Relaxed crystal structures

Li4Nd3Ge4 (Immm), relaxed in r2SCAN:
{"group": "Immm", "cell": {"a": 14.706, "b": 6.851, "c": 4.427}, "sites": [["Nd", "2d", 0.5, 0, 0.5], ["Nd", "4e", 0.1315, 0, 0], ["Li", "8n", 0.3283, 0.1902, 0], ["Ge", "4f", 0.2128, 0.5, 0], ["Ge", "4h", 0, 0.1841, 0.5]]}

NdAg2Ge2 (I4/mmm), relaxed in r2SCAN:
{"group": "I4/mmm", "cell": {"a": 4.286, "c": 11.05}, "sites": [["Nd", "2a", 0, 0, 0], ["Ag", "4d", 0, 0.5, 0.25], ["Ge", "4e", 0, 0, 0.39]]}

Nd2Cd3Zn3Ge3 (P-62m), relaxed in r2SCAN:
{"group": "P-62m", "cell": {"a": 7.967, "c": 4.102}, "sites": [["Nd", "2c", "1/3", "2/3", 0], ["Zn", "3f", 0.8104, 0, 0], ["Cd", "3g", 0.2843, 0, 0.5], ["Ge", "3g", 0.616, 0, 0.5]]}

Nd2Cu3Zn3Ge3 (P-62m), relaxed in r2SCAN:
{"group": "P-62m", "cell": {"a": 7.449, "c": 4.09}, "sites": [["Nd", "2c", "1/3", "2/3", 0], ["Zn", "3f", 0.8113, 0, 0], ["Cu", "3g", 0.2944, 0, 0.5], ["Ge", "3g", 0.6268, 0, 0.5]]}

NdZn4Ge (P-6m2), relaxed in r2SCAN:
{"group": "P-6m2", "cell": {"a": 5.506, "c": 4.107}, "sites": [["Nd", "1a", 0, 0, 0], ["Ge", "1c", "1/3", "2/3", 0], ["Zn", "1e", "2/3", "1/3", 0], ["Zn", "3k", 0.5054, 0.4946, 0.5]]}

NdZn2Ge2 (I4/mmm), relaxed in r2SCAN:
{"group": "I4/mmm", "cell": {"a": 4.141, "c": 11.216}, "sites": [["Nd", "2a", 0, 0, 0], ["Zn", "4d", 0, 0.5, 0.25], ["Ge", "4e", 0, 0, 0.3851]]}

NdZn2GaGe (I4mm), relaxed in r2SCAN:
{"group": "I4mm", "cell": {"a": 4.212, "c": 10.641}, "sites": [["Nd", "2a", 0, 0, 0], ["Zn", "4b", 0, 0.5, 0.2492], ["Ge", "2a", 0, 0, 0.3893], ["Ga", "2a", 0, 0, 0.6213]]}

Nd2Zn6SnGe2 (Amm2), relaxed in r2SCAN:
{"group": "Amm2", "cell": {"a": 4.144, "b": 13.333, "c": 7.744}, "sites": [["Nd", "4d", 0, 0.3278, 0], ["Zn", "2a", 0, 0, 0.8288], ["Zn", "4d", 0, 0.0935, 0.1045], ["Zn", "2b", 0.5, 0, 0.279], ["Zn", "4e", 0.5, 0.1481, 0.8654], ["Sn", "2b", 0.5, 0, 0.6205], ["Ge", "4e", 0.5, 0.1903, 0.1938]]}

Nd2Zn6PbGe2 (Amm2), relaxed in r2SCAN:
{"group": "Amm2", "cell": {"a": 4.154, "b": 13.391, "c": 7.803}, "sites": [["Nd", "4d", 0, 0.3258, 0], ["Zn", "2a", 0, 0, 0.8331], ["Zn", "4d", 0, 0.0939, 0.1059], ["Zn", "2b", 0.5, 0, 0.2674], ["Zn", "4e", 0.5, 0.1478, 0.8696], ["Pb", "2b", 0.5, 0, 0.6147], ["Ge", "4e", 0.5, 0.1914, 0.196]]}

Nd4Zn12PbSnGe4 (Pmm2), relaxed in r2SCAN:
{"group": "Pmm2", "cell": {"a": 4.152, "b": 13.363, "c": 7.767}, "sites": [["Nd", "2g", 0, 0.3251, 0], ["Nd", "2g", 0, 0.8282, 0.5001], ["Zn", "1a", 0, 0, 0.83], ["Zn", "1b", 0, 0.5, 0.3316], ["Zn", "2g", 0, 0.093, 0.106], ["Zn", "2g", 0, 0.5945, 0.6044], ["Zn", "1c", 0.5, 0, 0.28], ["Zn", "1d", 0.5, 0.5, 0.7654], ["Zn", "2h", 0.5, 0.147, 0.8667], ["Zn", "2h", 0.5, 0.649, 0.3681], ["Sn", "1c", 0.5, 0, 0.6215], ["Pb", "1d", 0.5, 0.5, 0.1137], ["Ge", "2h", 0.5, 0.19, 0.1947], ["Ge", "2h", 0.5, 0.6916, 0.6953]]}

Nd4Zn12PbSnGe4 (Pm), relaxed in r2SCAN:
{"group": "Pm", "cell": {"a": 7.737, "b": 8.333, "c": 7.739, "beta": 120.07}, "sites": [["Nd", "2c", 0.3333, 0.2487, 0.6667], ["Nd", "2c", 0.6572, 0.2485, 0.3386], ["Zn", "2c", 0.8146, 0.2592, 0.0068], ["Zn", "2c", 0.0002, 0.2364, 0.8245], ["Zn", "2c", 0.1865, 0.2491, 0.1944], ["Zn", "1a", 0.2738, 0, 0.0065], ["Zn", "1a", 0.0075, 0, 0.3051], ["Zn", "1a", 0.7083, 0, 0.7057], ["Sn", "1a", 0.6174, 0, 0.0058], ["Ge", "1a", -0.0033, 0, 0.623], ["Ge", "1a", 0.3761, 0, 0.3857], ["Zn", "1b", 0.3003, 0.5, 0.0187], ["Zn", "1b", -0.0012, 0.5, 0.2699], ["Zn", "1b", 0.695, 0.5, 0.7166], ["Ge", "1b", 0.6163, 0.5, 0.0042], ["Pb", "1b", -0.0023, 0.5, 0.6215], ["Ge", "1b", 0.3776, 0.5, 0.3833]]}

Nd4Zn12PbSnGe4 (Pmm2), relaxed in r2SCAN:
{"group": "Pmm2", "cell": {"a": 4.138, "b": 13.585, "c": 7.706}, "sites": [["Nd", "2g", 0, 0.3278, 0.005], ["Nd", "2g", 0, 0.8317, 0.4968], ["Zn", "1a", 0, 0, 0.8269], ["Zn", "1b", 0, 0.5, 0.3038], ["Zn", "2g", 0, 0.0928, 0.102], ["Zn", "2g", 0, 0.6009, 0.5744], ["Zn", "1c", 0.5, 0, 0.2755], ["Pb", "1d", 0.5, 0.5, 0.7993], ["Zn", "2h", 0.5, 0.1448, 0.8667], ["Zn", "2h", 0.5, 0.6431, 0.3482], ["Sn", "1c", 0.5, 0, 0.6193], ["Zn", "1d", 0.5, 0.5, 0.1416], ["Ge", "2h", 0.5, 0.1894, 0.1924], ["Ge", "2h", 0.5, 0.7018, 0.6849]]}
